Relaxed surfaces of AgAu13Cu8Pd2 (Cmm2)

Miller indices refer to the conventional cell with roughly a = 8.1 Å, b = 8.1 Å, c = 11.3 Å. A slab's termination, or an adsorbate's site, needn't be the most stable one. Unless it was free, the lattice is the bulk crystal's, which may come from another functional.

A (001) slab (AgAu13Cu8Pd2), relaxed in RPBE with the first 12 atoms held:
24
Lattice="5.7992 0 0 0.003 5.7992 0 0 0 23.8146" pbc="T T F"
Au 1.452 1.452 5.988
Au 4.349 1.451 5.957
Au 1.453 4.348 5.957
Au 4.35 4.348 5.988
Cu 0 0 7.756
Cu 2.9 0 7.763
Cu 0.002 2.9 7.763
Cu 2.901 2.9 7.768
Pd 1.446 1.445 9.55
Au 4.357 1.443 9.529
Au 1.446 4.356 9.529
Pd 4.356 4.354 9.55
Au 2.901 2.9 11.644
Au 0 0 11.694
Au 2.9 0 11.661
Au 0.002 2.9 11.661
Cu 4.351 1.449 13.492
Cu 1.452 1.451 13.497
Cu 4.35 4.348 13.497
Cu 1.451 4.35 13.492
Au 2.9 0 15.259
Au 0.002 2.9 15.259
Au 2.901 2.9 15.288
Ag 0 0 15.393

A (001) slab with O added as an adsorbate (Ag2Au26Cu16OPd4), relaxed in RPBE with the first 24 atoms held:
49
Lattice="-5.7962 5.7992 0 -5.8022 -5.7992 0 0 0 23.8146" pbc="T T F"
Au -4.35 -4.348 5.988
Au -7.252 -1.452 5.988
Au -4.349 -1.451 5.957
Au -1.452 -1.452 5.988
Au -7.249 1.451 5.957
Au -4.347 1.452 5.988
Au -1.45 1.451 5.957
Au -4.346 4.348 5.957
Cu -5.801 -2.9 7.763
Cu -2.901 -2.9 7.768
Cu -8.699 0 7.763
Cu -5.799 0 7.756
Cu -2.9 0 7.763
Cu 0 0 7.756
Cu -5.798 2.9 7.763
Cu -2.898 2.9 7.768
Pd -4.356 -4.354 9.55
Pd -7.245 -1.445 9.55
Au -4.357 -1.443 9.529
Pd -1.446 -1.445 9.55
Au -7.242 1.443 9.529
Pd -4.353 1.445 9.55
Au -1.443 1.443 9.529
Au -4.354 4.356 9.529
Au -2.905 -2.9 11.639
Au -8.705 0.008 11.646
Au -2.905 0.004 11.639
Au -2.904 2.895 11.628
Au -5.804 -2.889 11.685
Au -5.814 -0.002 11.713
Au -5.811 2.902 11.692
Au -5.798 5.789 11.704
Cu -4.305 -1.458 13.497
Cu -1.513 -1.46 13.514
Cu -10.107 -1.409 13.497
Cu -7.325 -1.41 13.505
Cu -10.105 1.447 13.507
Cu -7.335 1.444 13.526
Cu -4.363 1.436 13.469
Cu -1.441 1.43 13.462
Au -5.846 -2.874 15.181
Au -5.788 2.907 15.191
Au -2.906 0.036 15.25
Au -2.911 2.851 15.258
Au -8.71 -0.138 15.429
Ag -5.791 0.011 15.366
Ag -0.029 0.003 15.381
Au -2.919 -2.756 15.468
O -8.946 1.421 16.736

A (001) slab with O added as an adsorbate (Ag2Au26Cu16OPd4), relaxed in RPBE with the first 24 atoms held:
49
Lattice="-5.7962 5.7992 0 -5.8022 -5.7992 0 0 0 23.8146" pbc="T T F"
Au -4.35 -4.348 5.988
Au -7.252 -1.452 5.988
Au -4.349 -1.451 5.957
Au -1.452 -1.452 5.988
Au -7.249 1.451 5.957
Au -4.347 1.452 5.988
Au -1.45 1.451 5.957
Au -4.346 4.348 5.957
Cu -5.801 -2.9 7.763
Cu -2.901 -2.9 7.768
Cu -8.699 0 7.763
Cu -5.799 0 7.756
Cu -2.9 0 7.763
Cu 0 0 7.756
Cu -5.798 2.9 7.763
Cu -2.898 2.9 7.768
Pd -4.356 -4.354 9.55
Pd -7.245 -1.445 9.55
Au -4.357 -1.443 9.529
Pd -1.446 -1.445 9.55
Au -7.242 1.443 9.529
Pd -4.353 1.445 9.55
Au -1.443 1.443 9.529
Au -4.354 4.356 9.529
Au -2.909 -2.907 11.645
Au -5.791 -5.788 11.68
Au -8.699 -2.898 11.654
Au -5.8 -2.895 11.672
Au -8.694 0.001 11.672
Au -5.798 0.001 11.7
Au -2.914 0.012 11.665
Au -5.786 2.885 11.665
Cu -1.456 -1.455 13.436
Cu -4.355 -4.353 13.53
Cu -7.24 -1.44 13.479
Cu -4.318 -1.445 13.501
Cu -1.438 1.411 13.48
Cu -7.243 1.482 13.501
Cu -4.386 4.36 13.48
Cu -4.357 1.441 13.558
Au -5.835 -2.887 15.237
Au -8.687 -0.035 15.237
Au -2.983 -2.981 15.345
Au -8.686 -2.886 15.262
Au -2.898 0.032 15.281
Au -5.766 2.901 15.281
Ag -5.805 -0.005 15.394
Ag -5.764 -5.761 15.455
O -1.541 -1.54 16.34

A (001) slab with O2H added as an adsorbate (Ag2Au26Cu16HO2Pd4), relaxed in RPBE with the first 24 atoms held:
51
Lattice="-5.7962 5.7992 0 -5.8022 -5.7992 0 0 0 23.8146" pbc="T T F"
Au -4.35 -4.348 5.988
Au -7.252 -1.452 5.988
Au -4.349 -1.451 5.957
Au -1.452 -1.452 5.988
Au -7.249 1.451 5.957
Au -4.347 1.452 5.988
Au -1.45 1.451 5.957
Au -4.346 4.348 5.957
Cu -5.801 -2.9 7.763
Cu -2.901 -2.9 7.768
Cu -8.699 0 7.763
Cu -5.799 0 7.756
Cu -2.9 0 7.763
Cu 0 0 7.756
Cu -5.798 2.9 7.763
Cu -2.898 2.9 7.768
Pd -4.356 -4.354 9.55
Pd -7.245 -1.445 9.55
Au -4.357 -1.443 9.529
Pd -1.446 -1.445 9.55
Au -7.242 1.443 9.529
Pd -4.353 1.445 9.55
Au -1.443 1.443 9.529
Au -4.354 4.356 9.529
Au -5.802 -2.908 11.64
Au -5.798 2.904 11.65
Au -5.803 -5.79 11.666
Au -8.701 -2.894 11.671
Au -2.9 -2.896 11.669
Au -8.696 -0.007 11.683
Au -5.8 -0.001 11.667
Au -2.904 -0.009 11.684
Cu -7.195 -4.353 13.512
Cu -4.407 -4.347 13.516
Cu -7.173 -1.483 13.51
Cu -4.433 -1.492 13.513
Cu -7.221 1.44 13.471
Cu -4.373 1.441 13.475
Cu -7.189 4.39 13.504
Cu -4.411 4.401 13.504
Au -8.671 -0.004 15.201
Au -2.925 -0.005 15.2
Au -8.662 2.907 15.23
Au -2.931 2.906 15.222
Au -5.795 2.88 15.26
Au -5.802 -2.848 15.385
Ag -5.797 0.026 15.421
Ag -5.795 5.725 15.531
O -6.013 -4.254 17.193
O -4.86 -4.26 18.103
H -5.164 -3.609 18.764

A (001) slab with O2H added as an adsorbate (Ag2Au26Cu16HO2Pd4), relaxed in RPBE with the first 24 atoms held:
51
Lattice="-5.7962 5.7992 0 -5.8022 -5.7992 0 0 0 23.8146" pbc="T T F"
Ag -5.799 0 5.915
Ag 0 0 5.915
Au -5.801 -2.9 6.045
Au -2.901 -2.9 6.013
Au -8.699 0 6.045
Au -2.9 0 6.045
Au -5.798 2.9 6.045
Au -2.898 2.9 6.013
Cu -4.348 -4.345 7.808
Cu -7.254 -1.454 7.808
Cu -4.348 -1.451 7.813
Cu -1.455 -1.454 7.808
Cu -7.25 1.451 7.813
Cu -4.345 1.454 7.808
Cu -1.451 1.451 7.813
Cu -4.345 4.348 7.813
Au -5.801 -2.9 9.642
Au -8.699 0 9.642
Au -5.799 0 9.598
Au -2.9 0 9.642
Au 0 0 9.598
Au -5.798 2.9 9.642
Au -2.901 -2.9 9.677
Au -2.898 2.9 9.677
Pd -4.36 -4.357 11.724
Pd -4.357 1.436 11.728
Au -7.25 -4.346 11.801
Pd -7.247 -1.45 11.779
Au -4.358 -1.437 11.765
Au -7.245 1.45 11.801
Pd -7.246 4.347 11.774
Au -4.356 4.35 11.765
Cu -5.745 -2.882 13.547
Cu -2.964 -2.887 13.539
Cu -11.587 0.003 13.521
Cu -8.723 0.004 13.518
Cu -5.74 2.858 13.549
Cu -2.966 2.859 13.545
Cu -5.743 0.01 13.568
Cu -2.957 0.01 13.559
Au -7.279 -1.459 15.246
Au -7.23 4.339 15.245
Au -7.233 -4.348 15.297
Au -10.156 1.408 15.33
Au -7.282 1.454 15.296
Au -4.356 -1.552 15.448
Au -10.157 -1.419 15.355
Au -4.361 1.526 15.426
O -4.135 -0.018 17.175
O -5.269 0.025 18.106
H -4.965 -0.63 18.765

A (001) slab with O2H added as an adsorbate (Ag2Au26Cu16HO2Pd4), relaxed in RPBE with the first 24 atoms held:
51
Lattice="-5.7962 5.7992 0 -5.8022 -5.7992 0 0 0 23.8146" pbc="T T F"
Ag -5.799 0 5.915
Ag 0 0 5.915
Au -5.801 -2.9 6.045
Au -2.901 -2.9 6.013
Au -8.699 0 6.045
Au -2.9 0 6.045
Au -5.798 2.9 6.045
Au -2.898 2.9 6.013
Cu -4.348 -4.345 7.808
Cu -7.254 -1.454 7.808
Cu -4.348 -1.451 7.813
Cu -1.455 -1.454 7.808
Cu -7.25 1.451 7.813
Cu -4.345 1.454 7.808
Cu -1.451 1.451 7.813
Cu -4.345 4.348 7.813
Au -5.801 -2.9 9.642
Au -8.699 0 9.642
Au -5.799 0 9.598
Au -2.9 0 9.642
Au 0 0 9.598
Au -5.798 2.9 9.642
Au -2.901 -2.9 9.677
Au -2.898 2.9 9.677
Pd -7.244 -1.443 11.721
Pd -1.447 -1.445 11.725
Au -7.244 -4.355 11.785
Pd -4.358 -4.355 11.771
Au -4.348 -1.443 11.781
Au -7.24 1.449 11.785
Pd -4.352 1.448 11.777
Au -4.355 4.356 11.779
Cu -8.684 -2.878 13.522
Cu -5.808 -2.879 13.527
Cu -8.686 -0.014 13.525
Cu -5.809 -0.019 13.532
Cu -2.853 -2.85 13.55
Cu -2.838 -0.056 13.559
Cu -5.857 2.97 13.56
Cu -5.858 5.734 13.567
Au -10.149 1.448 15.249
Au -4.347 1.456 15.24
Au -7.247 -4.311 15.325
Au -10.115 -1.447 15.333
Au -7.248 -1.447 15.335
Au -4.379 -1.448 15.334
Au -7.246 1.42 15.316
Au -1.447 -1.436 15.5
O -1.857 -1.731 17.627
O -1.367 -0.659 18.445
H -2.205 -0.266 18.766
